Relaxed surfaces of CHf2I2 (P-3m1)

Miller indices refer to the conventional cell with roughly a = 3.6 Å, c = 10.2 Å. A slab's termination, or an adsorbate's site, needn't be the most stable one. Unless it was free, the lattice is the bulk crystal's, which may come from another functional.

A (0001) slab (2 C, 4 Hf and 4 I atoms), relaxed in r2SCAN+D4:
10
Lattice="3.5913 0 0 -1.7957 3.1102 0 0 0 31.5515" pbc="T T F"
I 0 2.073 7.49
Hf 1.796 1.037 9.603
C 0 0 10.715
Hf 0 2.073 11.829
I 1.796 1.037 13.941
I 0 2.073 17.61
Hf 1.796 1.037 19.722
C 0 0 20.837
Hf 0 2.073 21.948
I 1.796 1.037 24.061
